Relaxed structures from a DFT study of the aqueous cleavage of the Si-C bond of SiF3-CH3 (a cluster model of a low-k organosilicate) by acid hydrolysis with H3O⁺; 3 further explicit waters

They can include metastable forms and fragments. Learned potentials proposed many of the starting structures.

The reactants' complex (1 C, 3 F, 12 H, 4 O and 1 Si atoms, charge +1, singlet), relaxed in B3LYP-D4 in a continuum of water:
21
pbc="F F F"
F -1.71 0.015 0.781
Si -0.734 -1.17 1.238
F -0.311 -1.905 -0.12
F 0.596 -0.437 1.748
C -1.467 -2.282 2.466
O 2.394 1.44 0.355
O -1.445 2.19 -1.183
O 0.79 -0.897 -2.669
O 0.965 1.514 -1.784
H -0.744 -3.067 2.74
H -2.37 -2.756 2.051
H -1.742 -1.717 3.37
H 1.526 1.505 -0.928
H 2.5 2.309 0.774
H 1.928 0.895 1.012
H -1.73 1.627 -0.443
H -1.52 3.101 -0.854
H 1.643 -1.269 -2.947
H 0.497 -1.456 -1.929
H 0.919 0.555 -2.141
H 0.014 1.804 -1.538

The products' complex (1 C, 3 F, 12 H, 4 O and 1 Si atoms, charge +1, singlet), relaxed in B3LYP-D4 in a continuum of water:
21
pbc="F F F"
F -3.107 -2.248 1.039
Si -1.573 -1.879 0.864
F -0.902 -2.105 2.281
F -0.968 -2.943 -0.142
C 2.057 -1.013 0.302
O 0.568 2.487 -0.811
O -1.354 -0.377 0.388
O -0.032 1.727 1.415
O -0.773 0.429 -1.998
H 1.755 -2.067 0.224
H 3.147 -0.935 0.177
H 1.553 -0.428 -0.48
H 0.179 3.353 -1.018
H 0.104 1.824 -1.386
H 0.279 2.132 0.393
H -0.549 0.901 1.21
H -1.176 -0.108 -0.576
H 1.773 -0.622 1.29
H 0.765 1.445 1.9
H -1.53 0.622 -2.577
H -0.218 -0.197 -2.493

An intermediate (1 C, 3 F, 12 H, 4 O and 1 Si atoms, charge +1, singlet), relaxed in B3LYP-D4 in a continuum of water:
21
pbc="F F F"
F -1.517 -1.863 -2.499
Si -1.436 -1.073 -0.993
F -1.426 -0.036 0.47
F -3.072 -1.013 -0.913
C -0.521 -2.419 -0.095
O 0.31 2.328 -0.87
O -0.649 0.24 -1.74
O 2.073 1.659 0.98
O 0.388 0.13 2.167
H 0.507 -2.081 0.118
H -0.462 -3.348 -0.678
H -0.997 -2.634 0.875
H 1.004 2.114 -0.17
H 0.755 -0.756 2.347
H -0.382 2.867 -0.444
H -0.466 0.132 -2.687
H -0.134 1.406 -1.225
H 2.861 1.218 0.616
H 2.405 2.395 1.524
H 1.123 0.706 1.741
H -0.364 0.029 1.478

An intermediate (1 C, 3 F, 12 H, 4 O and 1 Si atoms, charge +1, singlet), relaxed in B3LYP-D4 in a continuum of water:
21
pbc="F F F"
F 1.138 -0.978 0.41
Si -0.248 -1.001 -0.526
F -1.225 -0.643 0.845
F -0.41 -2.657 -0.343
C -1.567 -0.777 -1.851
O -0.405 0.67 2.861
O 0.186 0.933 -0.675
O 1.259 2.078 1.576
O 1.087 -1.264 -2
H -1.386 0.086 -2.51
H -2.554 -0.643 -1.382
H -1.623 -1.674 -2.487
H -0.759 0.085 2.117
H 2.199 1.894 1.744
H 0.32 1.275 2.429
H -0.528 1.518 -0.976
H 0.62 1.371 0.102
H 0.02 0.095 3.525
H 1.154 3.041 1.663
H 0.783 -1.753 -2.783
H 1.939 -1.655 -1.737

An intermediate (1 C, 3 F, 12 H, 4 O and 1 Si atoms, charge +1, singlet), relaxed in B3LYP-D4 in a continuum of water:
21
pbc="F F F"
F -1.747 0.386 -0.349
Si -1.438 0.882 1.173
F -1.606 -0.286 2.295
F -2.993 1.439 1.407
C -0.514 2.451 1.487
O 1.48 0.666 -1.497
O 0.354 -0.012 0.916
O 0.057 -2.623 0.104
O 0.487 -1.585 -2.193
H -0.008 2.384 2.464
H 0.266 2.611 0.726
H -1.187 3.319 1.501
H 1.111 -2.113 -2.724
H 2.442 0.762 -1.591
H 1.09 1.44 -1.939
H 0.844 0.324 0.126
H 0.279 -0.987 0.77
H -0.834 -2.995 0.22
H 0.675 -3.317 0.386
H 0.319 -2.072 -1.3
H 0.923 -0.674 -1.981
